Relaxed structures from a DFT study of C at the coincidence interface of Rh(111) with Si-terminated 3C-SiC(111)

They can include metastable forms and reference structures, such as a clean host or a free molecule. Learned potentials proposed many of the starting structures, and made any amorphous part.

A periodic cell (C37Rh84Si36), relaxed in r2SCAN with the first 30 atoms held:
157
Lattice="8.0618 4.6545 0 -8.0618 4.6545 0 0 0 25.4217" pbc="T T T"
Si -5.378 3.107 21.382
Si -0.003 3.106 21.382
Si 5.372 3.107 21.382
Si -2.696 4.651 21.382
Si 2.679 4.651 21.382
Si 8.053 4.651 21.382
Si -5.375 6.2 21.382
Si 0 6.201 21.382
Si 5.374 6.201 21.382
C -4.483 4.653 21.872
C 0.892 4.653 21.872
C 6.267 4.653 21.872
C 0.892 1.55 22.005
C -1.796 3.102 22.023
C 3.579 3.101 22.023
C -1.795 6.204 22.005
C 3.579 6.204 22.005
C 0.892 7.756 22.023
Rh -3.145 2.312 23.864
Rh -0.437 2.327 23.864
Rh 2.23 2.311 23.864
Rh -7.18 4.664 23.864
Rh -4.483 4.653 23.932
Rh -1.805 4.665 23.864
Rh 0.892 4.653 23.932
Rh 3.57 4.665 23.864
Rh 6.267 4.653 23.932
Rh -3.124 6.982 23.864
Rh -0.458 6.966 23.864
Rh 2.251 6.982 23.864
Rh 0.878 1.55 0.587
Rh -1.813 1.562 0.645
Rh -5.851 3.866 0.644
Rh -3.138 3.873 0.646
Rh -0.475 3.866 0.646
Rh 2.237 3.873 0.645
Rh 4.899 3.866 0.644
Rh -4.503 6.217 0.645
Rh -1.809 6.204 0.586
Rh 0.874 6.215 0.644
Rh 3.566 6.205 0.587
Rh -0.451 8.526 0.647
Rh -0.479 0.77 2.804
Rh -4.509 3.098 2.801
Rh -1.823 3.099 2.831
Rh 0.865 3.097 2.801
Rh 3.552 3.099 2.831
Rh -5.856 5.427 2.804
Rh -3.166 5.429 2.801
Rh -0.479 5.424 2.802
Rh 2.212 5.428 2.806
Rh 4.896 5.427 2.803
Rh -1.823 7.751 2.802
Rh 0.866 7.75 2.83
Rh -3.18 2.325 4.996
Rh -0.491 2.319 4.994
Rh 2.195 2.323 4.999
Rh -7.207 4.646 4.997
Rh 0.853 4.648 4.997
Rh 6.228 4.645 5
Rh -4.527 4.652 4.992
Rh -1.837 4.654 4.995
Rh 3.546 4.652 4.997
Rh -3.181 6.976 4.997
Rh -0.495 6.973 4.99
Rh 2.199 6.975 4.998
Rh -1.84 1.54 7.168
Rh 0.849 1.534 7.179
Rh -5.878 3.875 7.184
Rh -3.207 3.872 7.169
Rh -0.51 3.883 7.161
Rh 2.189 3.869 7.169
Rh 4.877 3.883 7.187
Rh -4.525 6.2 7.186
Rh -1.853 6.211 7.192
Rh 0.851 6.203 7.167
Rh 3.539 6.205 7.198
Rh -0.512 8.515 7.183
Rh -0.497 0.726 9.32
Rh -1.886 3.12 9.295
Rh 0.824 3.099 9.303
Rh -0.524 5.427 9.33
Rh 2.198 5.416 9.332
Rh -4.557 3.11 9.382
Rh 3.522 3.106 9.355
Rh -5.879 5.411 9.386
Rh -3.224 5.421 9.368
Rh 4.885 5.418 9.399
Rh 0.827 7.735 9.352
Rh -1.863 7.762 9.405
Rh -0.695 2.208 11.365
Rh 2.218 2.27 11.548
Rh -1.908 4.648 11.537
Rh 0.81 4.749 11.452
Rh -3.231 2.301 11.602
Rh -7.277 4.612 11.575
Rh 3.474 4.655 11.583
Rh -0.514 6.942 11.602
Rh -3.194 6.977 11.572
Rh 2.179 6.993 11.585
Rh -4.563 4.629 11.705
Rh 6.164 4.603 11.788
C 0.644 3.068 12.328
Si -2.689 1.603 13.808
Si 2.682 1.591 13.816
Si -7.979 4.651 13.83
Si -2.602 4.658 13.792
Si 0.01 6.241 13.834
Si -2.696 7.703 13.798
Si 2.687 7.707 13.802
Si 2.756 4.677 13.851
Si 0.081 3.099 14.07
C -4.446 4.65 14.357
C 6.294 4.654 14.355
C -1.742 3.106 14.502
C 3.601 3.104 14.507
C 0.95 4.706 14.52
C -1.769 6.205 14.507
C 3.618 6.219 14.524
C 0.927 7.757 14.519
C 0.937 1.521 14.58
Si -4.458 4.654 16.325
Si 6.286 4.654 16.323
Si 0.927 1.534 16.421
Si -1.77 3.108 16.385
Si 3.598 3.103 16.377
Si 0.931 4.685 16.399
Si -1.774 6.206 16.373
Si 3.605 6.214 16.386
Si 0.921 7.758 16.386
C -0.886 1.539 16.982
C -3.564 3.118 16.978
C 1.808 3.112 17.004
C -6.23 4.645 16.999
C -0.869 4.661 16.996
C 4.507 4.656 16.974
C -3.572 6.197 16.974
C 1.819 6.218 17.018
C -0.884 7.769 16.972
Si -0.892 1.544 18.871
Si -3.575 3.113 18.871
Si 1.801 3.108 18.881
Si -6.247 4.651 18.881
Si -0.882 4.657 18.877
Si 4.497 4.655 18.867
Si -3.578 6.199 18.867
Si 1.804 6.209 18.889
Si -0.891 7.765 18.866
C -2.686 1.564 19.48
C 2.692 1.562 19.487
C -0.001 3.091 19.483
C -8.039 4.653 19.481
C -2.666 4.656 19.485
C 2.712 4.655 19.487
C 0.002 6.221 19.484
C -2.687 7.746 19.478
C 2.695 7.749 19.494

A periodic cell (C37Rh84Si36), relaxed in r2SCAN with the first 30 atoms held:
157
Lattice="8.0618 4.6545 0 -8.0618 4.6545 0 0 0 25.4217" pbc="T T T"
Si -5.378 3.107 21.382
Si -0.003 3.106 21.382
Si 5.372 3.107 21.382
Si -2.696 4.651 21.382
Si 2.679 4.651 21.382
Si 8.053 4.651 21.382
Si -5.375 6.2 21.382
Si 0 6.201 21.382
Si 5.374 6.201 21.382
C -4.483 4.653 21.872
C 0.892 4.653 21.872
C 6.267 4.653 21.872
C 0.892 1.55 22.005
C -1.796 3.102 22.023
C 3.579 3.101 22.023
C -1.795 6.204 22.005
C 3.579 6.204 22.005
C 0.892 7.756 22.023
Rh -3.145 2.312 23.864
Rh -0.437 2.327 23.864
Rh 2.23 2.311 23.864
Rh -7.18 4.664 23.864
Rh -4.483 4.653 23.932
Rh -1.805 4.665 23.864
Rh 0.892 4.653 23.932
Rh 3.57 4.665 23.864
Rh 6.267 4.653 23.932
Rh -3.124 6.982 23.864
Rh -0.458 6.966 23.864
Rh 2.251 6.982 23.864
Rh -1.802 1.565 0.646
Rh 0.891 1.551 0.586
Rh -5.837 3.868 0.645
Rh -3.124 3.877 0.646
Rh -0.462 3.867 0.646
Rh 2.249 3.875 0.646
Rh 4.912 3.869 0.646
Rh -4.486 6.22 0.645
Rh -1.795 6.207 0.586
Rh 0.887 6.22 0.643
Rh 3.578 6.207 0.586
Rh -0.437 8.53 0.645
Rh -0.453 0.779 2.803
Rh -4.481 3.104 2.802
Rh -1.796 3.104 2.835
Rh 0.892 3.099 2.803
Rh 3.579 3.103 2.835
Rh -5.826 5.433 2.802
Rh -3.135 5.435 2.804
Rh -0.453 5.43 2.803
Rh 2.236 5.43 2.802
Rh 4.918 5.434 2.804
Rh -1.797 7.759 2.802
Rh 0.892 7.758 2.829
Rh -3.141 2.331 5.006
Rh -0.452 2.328 5.007
Rh 2.233 2.33 5.005
Rh 0.891 4.643 4.985
Rh -7.168 4.661 4.989
Rh -4.471 4.663 4.985
Rh -1.794 4.658 5.006
Rh 3.58 4.658 5.005
Rh 6.253 4.664 4.985
Rh -3.139 6.982 5.005
Rh -0.457 6.984 4.988
Rh 2.237 6.98 4.989
Rh -5.791 3.911 7.13
Rh 0.899 6.164 7.129
Rh -0.496 8.553 7.13
Rh 0.891 1.545 7.215
Rh -1.794 1.557 7.189
Rh -3.139 3.88 7.188
Rh -0.454 3.883 7.189
Rh 2.228 3.869 7.188
Rh 4.913 3.895 7.189
Rh -4.468 6.211 7.188
Rh -1.788 6.213 7.215
Rh 3.571 6.213 7.215
Rh 0.891 7.762 9.118
Rh -0.469 0.774 9.383
Rh -4.479 3.123 9.382
Rh -1.796 3.108 9.353
Rh 0.885 3.112 9.39
Rh 3.578 3.107 9.354
Rh -5.801 5.438 9.376
Rh -3.142 5.426 9.393
Rh -0.439 5.423 9.383
Rh 2.225 5.409 9.377
Rh 4.931 5.436 9.393
Rh -1.814 7.781 9.375
C 0.889 7.755 10.945
Rh -3.104 2.309 11.573
Rh 2.257 2.332 11.579
Rh -0.447 2.373 11.572
Rh -1.833 4.642 11.573
Rh 3.565 4.638 11.579
Rh -3.153 7.009 11.579
Rh 0.888 4.637 11.66
Rh -4.46 4.672 11.661
Rh 6.245 4.676 11.661
Rh -7.179 4.786 11.783
Rh -0.567 6.915 11.786
Rh 2.357 6.93 11.781
Si -2.721 1.599 13.81
Si 2.652 1.597 13.807
Si -0.031 3.053 13.811
Si -2.636 4.654 13.811
Si 2.738 4.657 13.808
Si -2.716 7.707 13.809
Si -0.006 6.233 13.911
Si 2.659 7.741 13.913
Si 0.021 9.295 13.911
C 0.902 4.639 14.393
C -4.476 4.67 14.393
C 6.248 4.652 14.393
C 0.888 1.555 14.529
C -1.796 3.102 14.509
C 3.579 3.102 14.509
C -1.798 6.2 14.529
C 3.584 6.205 14.529
C 0.891 7.756 14.581
Si 0.897 4.645 16.343
Si -4.478 4.662 16.343
Si 6.256 4.654 16.343
Si 0.893 1.553 16.392
Si -1.796 3.102 16.375
Si 3.579 3.102 16.375
Si -1.799 6.204 16.392
Si 3.581 6.202 16.392
Si 0.891 7.756 16.426
C -0.907 1.54 16.981
C -3.592 3.113 16.981
C 1.786 3.109 16.988
C -6.26 4.659 16.994
C -0.888 4.652 16.981
C 4.481 4.651 16.988
C -3.593 6.2 16.988
C 1.784 6.189 16.994
C -0.912 7.766 16.994
Si -0.905 1.543 18.871
Si -3.591 3.109 18.87
Si 1.785 3.108 18.875
Si -6.264 4.656 18.878
Si -0.892 4.652 18.87
Si 4.481 4.652 18.875
Si -3.591 6.199 18.875
Si 1.785 6.194 18.878
Si -0.908 7.763 18.878
C -2.698 1.563 19.481
C 2.678 1.564 19.486
C -0.012 3.089 19.481
C -8.052 4.653 19.483
C -2.677 4.653 19.481
C 2.698 4.651 19.486
C -0.011 6.216 19.483
C -2.701 7.745 19.486
C 2.676 7.744 19.483

A periodic cell (C37Rh83Si36), relaxed in r2SCAN with the first 30 atoms held:
156
Lattice="8.0618 4.6545 0 -8.0618 4.6545 0 0 0 25.4217" pbc="T T T"
Si -5.378 3.107 21.382
Si -0.003 3.106 21.382
Si 5.372 3.107 21.382
Si -2.696 4.651 21.382
Si 2.679 4.651 21.382
Si 8.053 4.651 21.382
Si -5.375 6.2 21.382
Si 0 6.201 21.382
Si 5.374 6.201 21.382
C -4.483 4.653 21.872
C 0.892 4.653 21.872
C 6.267 4.653 21.872
C 0.892 1.55 22.005
C -1.796 3.102 22.023
C 3.579 3.101 22.023
C -1.795 6.204 22.005
C 3.579 6.204 22.005
C 0.892 7.756 22.023
Rh -3.145 2.312 23.864
Rh -0.437 2.327 23.864
Rh 2.23 2.311 23.864
Rh -7.18 4.664 23.864
Rh -4.483 4.653 23.932
Rh -1.805 4.665 23.864
Rh 0.892 4.653 23.932
Rh 3.57 4.665 23.864
Rh 6.267 4.653 23.932
Rh -3.124 6.982 23.864
Rh -0.458 6.966 23.864
Rh 2.251 6.982 23.864
Rh 0.887 1.558 0.594
Rh -1.801 6.212 0.598
Rh 3.574 6.212 0.598
Rh -1.805 1.57 0.659
Rh -5.843 3.875 0.659
Rh -3.13 3.882 0.66
Rh -0.466 3.874 0.66
Rh 2.244 3.882 0.661
Rh 4.908 3.875 0.66
Rh -4.492 6.224 0.659
Rh 0.882 6.224 0.66
Rh -0.444 8.536 0.661
Rh -0.462 0.789 2.827
Rh -4.493 3.114 2.825
Rh 0.882 3.114 2.825
Rh -5.839 5.444 2.827
Rh -3.147 5.444 2.829
Rh -0.463 5.443 2.827
Rh 2.227 5.446 2.831
Rh 4.911 5.443 2.828
Rh -1.807 7.768 2.827
Rh -1.806 3.115 2.859
Rh 3.569 3.115 2.858
Rh 0.881 7.769 2.858
Rh -3.158 2.346 5.03
Rh -0.468 2.344 5.027
Rh 2.223 2.35 5.032
Rh -7.184 4.675 5.025
Rh -4.497 4.673 5.033
Rh -1.809 4.676 5.034
Rh 0.877 4.674 5.033
Rh 3.565 4.678 5.038
Rh 6.245 4.67 5.038
Rh -3.154 6.997 5.032
Rh -0.473 6.998 5.031
Rh 2.22 7 5.034
Rh -1.807 1.584 7.218
Rh 0.877 1.576 7.206
Rh -5.858 3.91 7.218
Rh -3.176 3.907 7.218
Rh -0.477 3.906 7.223
Rh 2.213 3.893 7.225
Rh 4.906 3.914 7.226
Rh -4.499 6.23 7.237
Rh -1.815 6.232 7.242
Rh 0.88 6.219 7.222
Rh 3.561 6.23 7.239
Rh -0.469 8.549 7.217
Rh -0.531 0.768 9.396
Rh -4.527 3.149 9.421
Rh 3.566 3.149 9.403
Rh -1.857 3.158 9.369
Rh 0.893 3.207 9.435
Rh -3.169 5.459 9.445
Rh -0.463 5.451 9.441
Rh 2.213 5.451 9.444
Rh 4.916 5.467 9.441
Rh -1.831 7.796 9.434
Rh 0.87 7.752 9.37
Rh -5.76 5.46 9.475
C 0.87 1.604 10.572
Rh -3.189 2.348 11.592
Rh -1.864 4.673 11.577
Rh 3.512 4.683 11.56
Rh -3.189 7.029 11.569
Rh -0.495 7.005 11.596
Rh 2.211 7.049 11.581
Rh -0.543 2.395 11.664
Rh -7.216 4.624 11.66
Rh 0.862 4.715 11.83
Rh 6.178 4.662 11.815
Rh -4.575 4.824 11.989
Si -2.703 1.589 13.796
Si -0.011 3.057 13.828
Si -8.01 4.641 13.834
Si -2.607 4.632 13.814
Si 2.743 4.645 13.785
Si -5.342 6.166 13.821
Si -0.025 6.254 13.798
Si -2.695 7.698 13.782
Si 2.663 7.678 13.811
C 3.58 3.07 14.448
C -4.443 4.592 14.39
C 6.279 4.643 14.365
C 0.904 4.65 14.351
C 0.94 1.545 14.465
C -1.774 3.084 14.514
C -1.786 6.196 14.501
C 3.593 6.178 14.5
C 0.902 7.744 14.518
Si 3.586 3.085 16.342
Si -4.465 4.631 16.331
Si 0.902 4.65 16.314
Si 6.275 4.641 16.317
Si 0.917 1.543 16.354
Si -1.782 3.089 16.374
Si -1.785 6.197 16.364
Si 3.59 6.189 16.363
Si 0.901 7.744 16.376
C -0.885 1.527 16.956
C -3.579 3.093 16.973
C 1.794 3.106 16.956
C -6.249 4.644 16.964
C -0.877 4.646 16.965
C 4.494 4.635 16.955
C -3.585 6.183 16.959
C 1.793 6.184 16.969
C -0.898 7.757 16.97
Si -0.892 1.535 18.857
Si -3.584 3.099 18.865
Si 1.791 3.104 18.857
Si -6.259 4.648 18.861
Si -0.884 4.648 18.861
Si 4.488 4.642 18.856
Si -3.586 6.192 18.858
Si 1.79 6.19 18.863
Si -0.899 7.757 18.863
C -2.689 1.553 19.469
C 2.683 1.558 19.471
C -0.005 3.084 19.471
C -8.045 4.646 19.474
C -2.672 4.647 19.472
C 2.703 4.646 19.473
C -0.005 6.212 19.474
C -2.694 7.738 19.473
C 2.681 7.739 19.474

A slab (C37Rh84Si36, net moment 6.5 μB), relaxed in r2SCAN with the first 30 atoms held:
157
Lattice="8.0618 4.6545 0 -8.0618 4.6545 0 0 0 36.14" pbc="T T F"
Si -5.377 3.107 14.035
Si -0.003 3.106 14.035
Si 5.372 3.107 14.035
Si -2.696 4.651 14.035
Si 2.679 4.651 14.035
Si 8.054 4.651 14.035
Si -5.374 6.2 14.035
Si 0 6.201 14.035
Si 5.375 6.201 14.035
C -4.483 4.653 14.525
C 0.892 4.653 14.525
C 6.267 4.653 14.525
C 0.892 1.55 14.658
C -1.795 3.102 14.677
C 3.579 3.101 14.677
C -1.795 6.204 14.658
C 3.579 6.204 14.658
C 0.892 7.756 14.677
Rh -3.145 2.312 16.517
Rh -0.436 2.327 16.517
Rh 2.23 2.311 16.517
Rh -7.179 4.664 16.517
Rh -1.804 4.665 16.517
Rh 3.57 4.665 16.517
Rh -3.123 6.982 16.517
Rh -0.457 6.966 16.517
Rh 2.251 6.982 16.517
Rh -4.483 4.653 16.585
Rh 0.892 4.653 16.585
Rh 6.267 4.653 16.585
Si 2.683 1.55 6.496
Si -0.004 3.1 6.496
Si 5.37 3.1 6.496
Si -2.69 4.652 6.496
Si 2.685 4.652 6.496
Si 8.059 4.652 6.496
Si -0.004 6.205 6.496
Si 5.371 6.205 6.496
Si 2.683 7.755 6.496
C 0.892 1.549 7.093
C -1.795 3.101 7.094
C 3.579 3.101 7.094
C -4.482 4.652 7.089
C 0.892 4.652 7.089
C 6.267 4.652 7.089
C -1.795 6.204 7.093
C 3.579 6.204 7.093
C 0.892 7.755 7.094
Si 0.892 1.549 9.001
Si -1.795 3.101 9.002
Si 3.579 3.101 9.002
Si -4.482 4.652 8.996
Si 0.892 4.652 8.996
Si 6.267 4.652 8.996
Si -1.795 6.204 9.001
Si 3.579 6.204 9.001
Si 0.892 7.755 9.002
C -0.9 1.547 9.61
C -3.588 3.103 9.61
C 1.786 3.103 9.61
C -6.271 4.653 9.61
C -0.896 4.653 9.61
C 4.478 4.653 9.61
C -3.588 6.201 9.61
C 1.787 6.201 9.61
C -0.901 7.758 9.61
Si -0.9 1.547 11.513
Si -3.588 3.103 11.512
Si 1.786 3.103 11.513
Si -6.271 4.653 11.512
Si -0.897 4.653 11.513
Si 4.478 4.653 11.513
Si -3.588 6.202 11.513
Si 1.787 6.201 11.513
Si -0.901 7.758 11.513
C -2.696 1.56 12.121
C 2.679 1.56 12.121
C -0.01 3.092 12.121
C -8.054 4.652 12.121
C -2.68 4.651 12.121
C 2.695 4.652 12.121
C -0.008 6.214 12.121
C -2.697 7.746 12.121
C 2.677 7.746 12.121
Rh 0.89 1.548 18.669
Rh -1.799 1.563 18.735
Rh -5.837 3.867 18.736
Rh -3.126 3.872 18.737
Rh -0.462 3.866 18.736
Rh 2.248 3.872 18.737
Rh 4.913 3.867 18.735
Rh -4.488 6.216 18.737
Rh -1.797 6.203 18.671
Rh 0.888 6.217 18.737
Rh 3.578 6.203 18.671
Rh -0.439 8.527 18.735
Rh -0.452 0.773 20.9
Rh -4.484 3.098 20.901
Rh -1.796 3.101 20.935
Rh 0.891 3.099 20.906
Rh 3.579 3.1 20.931
Rh -5.828 5.427 20.906
Rh -3.139 5.428 20.902
Rh -0.455 5.427 20.901
Rh 2.235 5.428 20.902
Rh 4.919 5.427 20.906
Rh -1.797 7.752 20.905
Rh 0.891 7.754 20.935
Rh -3.139 2.323 23.107
Rh -0.453 2.32 23.105
Rh 2.228 2.322 23.107
Rh -4.484 4.649 23.111
Rh -7.172 4.653 23.105
Rh -1.794 4.654 23.109
Rh 0.889 4.652 23.111
Rh 3.579 4.651 23.109
Rh 6.266 4.652 23.108
Rh -3.142 6.977 23.109
Rh -0.455 6.982 23.107
Rh 2.236 6.976 23.108
Rh -1.802 1.549 25.313
Rh 0.895 1.55 25.307
Rh -5.83 3.876 25.318
Rh -3.148 3.879 25.309
Rh -0.455 3.874 25.318
Rh 2.237 3.879 25.309
Rh 4.921 3.876 25.318
Rh -4.479 6.203 25.309
Rh -1.799 6.195 25.304
Rh 0.891 6.194 25.309
Rh 3.57 6.205 25.304
Rh -0.455 8.524 25.313
Rh -0.454 0.771 27.471
Rh -4.49 3.102 27.487
Rh -1.798 3.09 27.495
Rh 0.89 3.088 27.496
Rh 3.583 3.102 27.487
Rh -5.837 5.433 27.496
Rh -3.141 5.427 27.491
Rh -0.453 5.421 27.487
Rh 2.234 5.426 27.491
Rh 4.929 5.432 27.495
Rh -1.789 7.758 27.495
Rh 0.881 7.757 27.495
Rh -3.191 2.347 29.635
Rh 2.275 2.347 29.636
Rh -0.458 6.922 29.635
Rh -0.457 2.403 29.717
Rh -7.105 4.607 29.717
Rh 6.194 4.61 29.714
Rh -4.473 4.652 29.653
Rh -1.81 4.661 29.653
Rh 0.897 4.66 29.654
Rh 3.56 4.652 29.654
Rh -3.148 6.962 29.654
Rh 2.237 6.961 29.653
C -0.458 0.769 30.651

A slab (C37Rh84Si36, net moment 8.6 μB), relaxed in r2SCAN with the first 30 atoms held:
157
Lattice="8.0618 4.6545 0 -8.0618 4.6545 0 0 0 36.14" pbc="T T F"
Si -5.377 3.107 14.035
Si -0.003 3.106 14.035
Si 5.372 3.107 14.035
Si -2.696 4.651 14.035
Si 2.679 4.651 14.035
Si 8.054 4.651 14.035
Si -5.374 6.2 14.035
Si 0 6.201 14.035
Si 5.375 6.201 14.035
C -4.483 4.653 14.525
C 0.892 4.653 14.525
C 6.267 4.653 14.525
C 0.892 1.55 14.658
C -1.795 3.102 14.677
C 3.579 3.101 14.677
C -1.795 6.204 14.658
C 3.579 6.204 14.658
C 0.892 7.756 14.677
Rh -3.145 2.312 16.517
Rh -0.436 2.327 16.517
Rh 2.23 2.311 16.517
Rh -7.179 4.664 16.517
Rh -1.804 4.665 16.517
Rh 3.57 4.665 16.517
Rh -3.123 6.982 16.517
Rh -0.457 6.966 16.517
Rh 2.251 6.982 16.517
Rh -4.483 4.653 16.585
Rh 0.892 4.653 16.585
Rh 6.267 4.653 16.585
Si 2.683 1.55 6.496
Si -0.004 3.1 6.496
Si 5.37 3.1 6.496
Si -2.69 4.653 6.496
Si 2.684 4.653 6.496
Si 8.059 4.653 6.496
Si -0.004 6.205 6.496
Si 5.37 6.205 6.496
Si 2.683 7.755 6.496
C 0.892 1.55 7.093
C -1.795 3.101 7.094
C 3.579 3.101 7.094
C -4.482 4.653 7.089
C 0.892 4.653 7.089
C 6.267 4.653 7.089
C -1.795 6.204 7.093
C 3.579 6.204 7.093
C 0.892 7.756 7.094
Si 0.892 1.55 9.001
Si -1.795 3.101 9.002
Si 3.579 3.101 9.002
Si -4.482 4.653 8.996
Si 0.892 4.653 8.996
Si 6.267 4.653 8.996
Si -1.795 6.204 9.001
Si 3.579 6.204 9.001
Si 0.892 7.756 9.002
C -0.901 1.547 9.61
C -3.588 3.103 9.61
C 1.786 3.103 9.61
C -6.271 4.653 9.61
C -0.896 4.653 9.61
C 4.478 4.653 9.61
C -3.588 6.201 9.61
C 1.787 6.201 9.61
C -0.901 7.758 9.61
Si -0.9 1.547 11.513
Si -3.588 3.103 11.512
Si 1.786 3.103 11.513
Si -6.271 4.653 11.513
Si -0.897 4.653 11.513
Si 4.478 4.653 11.513
Si -3.588 6.202 11.513
Si 1.787 6.202 11.513
Si -0.901 7.758 11.512
C -2.696 1.56 12.121
C 2.679 1.56 12.121
C -0.01 3.092 12.121
C -8.054 4.652 12.121
C -2.68 4.652 12.121
C 2.695 4.652 12.121
C -0.009 6.214 12.121
C -2.697 7.746 12.121
C 2.677 7.746 12.121
Rh 0.891 1.548 18.671
Rh -1.8 1.562 18.737
Rh -5.836 3.868 18.736
Rh -3.127 3.873 18.736
Rh -0.462 3.866 18.736
Rh 2.248 3.872 18.736
Rh 4.912 3.867 18.736
Rh -4.487 6.217 18.733
Rh -1.797 6.203 18.671
Rh 0.887 6.217 18.738
Rh 3.578 6.203 18.671
Rh -0.44 8.526 18.736
Rh -0.453 0.773 20.902
Rh -4.484 3.099 20.904
Rh -1.797 3.1 20.932
Rh 0.89 3.098 20.904
Rh 3.578 3.1 20.936
Rh -5.831 5.427 20.907
Rh -3.139 5.427 20.906
Rh -0.455 5.427 20.903
Rh 2.234 5.428 20.902
Rh 4.919 5.428 20.903
Rh -1.797 7.752 20.904
Rh 0.89 7.755 20.932
Rh -3.143 2.328 23.107
Rh -0.451 2.318 23.108
Rh 2.233 2.323 23.108
Rh 0.893 4.65 23.11
Rh 6.26 4.65 23.11
Rh -7.172 4.651 23.107
Rh -4.485 4.653 23.111
Rh -1.795 4.651 23.107
Rh 3.578 4.654 23.106
Rh -3.143 6.975 23.108
Rh -0.459 6.975 23.107
Rh 2.233 6.98 23.108
Rh -1.799 1.546 25.314
Rh 0.889 1.553 25.312
Rh -5.825 3.872 25.318
Rh -3.148 3.872 25.319
Rh -0.466 3.881 25.297
Rh 2.226 3.871 25.319
Rh 4.924 3.872 25.317
Rh -4.486 6.201 25.322
Rh -1.799 6.207 25.311
Rh 0.888 6.2 25.314
Rh 3.576 6.189 25.292
Rh -0.446 8.535 25.298
Rh -0.45 0.771 27.485
Rh -4.487 3.1 27.489
Rh -1.801 3.101 27.486
Rh 0.888 3.096 27.49
Rh 3.575 3.093 27.497
Rh -5.824 5.429 27.496
Rh -3.147 5.428 27.497
Rh -0.46 5.427 27.485
Rh 2.235 5.423 27.485
Rh 4.917 5.423 27.484
Rh -1.802 7.751 27.492
Rh 0.89 7.756 27.486
Rh -3.14 2.314 29.642
Rh -0.464 2.316 29.643
Rh -7.225 4.622 29.64
Rh -1.754 4.622 29.639
Rh 0.884 4.657 29.642
Rh 3.572 4.704 29.639
Rh 6.261 4.657 29.642
Rh -0.453 6.971 29.643
Rh 2.223 6.97 29.643
Rh 2.148 2.37 29.77
Rh -4.487 4.552 29.767
Rh -3.067 7.023 29.77
C -4.491 6.194 30.662
